Relaxed structures from a DFT study of gaseous W(CO)4(PH3); name: tetracarbonyl(phosphine)tungsten

They can include metastable forms and fragments. An ion may have rearranged or come apart. Learned potentials proposed many of the starting structures.

The neutral form of W(CO)4(PH3) (4 C, 3 H, 4 O, 1 P and 1 W atoms, singlet), relaxed in ωB97X-D3(BJ):
13
pbc="F F F"
W -0.064 -0.524 -0.402
C 0.541 0.649 -1.972
O 0.928 1.329 -2.809
C -0.598 -1.653 1.225
O -0.844 -2.257 2.167
C 1.515 0.037 0.566
O 2.454 0.381 1.151
C 0.972 -2.083 -1.154
O 1.593 -2.959 -1.563
P -1.359 1.364 0.498
H -2.725 1.548 0.177
H -0.93 2.678 0.216
H -1.484 1.49 1.898

The cation of W(CO)4(PH3) (4 C, 3 H, 4 O, 1 P and 1 W atoms, charge +1, doublet), relaxed in ωB97X-D3(BJ):
13
pbc="F F F"
W 0.009 0.562 0.236
C 1.053 0.121 -1.403
O 1.64 -0.143 -2.341
C 0.822 2.488 0.165
O 1.283 3.52 0.115
C 1.547 0.06 1.55
O 2.397 -0.216 2.246
C -1.566 1.024 -1.03
O -2.415 1.243 -1.749
P -1.019 -1.72 0.49
H -0.121 -2.79 0.317
H -2.077 -2.112 -0.35
H -1.553 -2.037 1.755

The anion of W(CO)4(PH3) (4 C, 3 H, 4 O, 1 P and 1 W atoms, charge -1, doublet), relaxed in ωB97X-D3(BJ):
13
pbc="F F F"
W -0.229 -0.571 0.073
C -1.26 -0.461 -1.671
O -1.881 -0.356 -2.652
C 0.159 -0.546 2.063
O 0.346 -0.487 3.213
C -0.172 -2.571 0.005
O -0.099 -3.731 -0.05
C 1.584 -0.486 -0.614
O 2.678 -0.415 -1.029
P -0.284 1.85 0.152
H 0.85 2.6 -0.265
H -0.469 2.563 1.367
H -1.223 2.612 -0.593
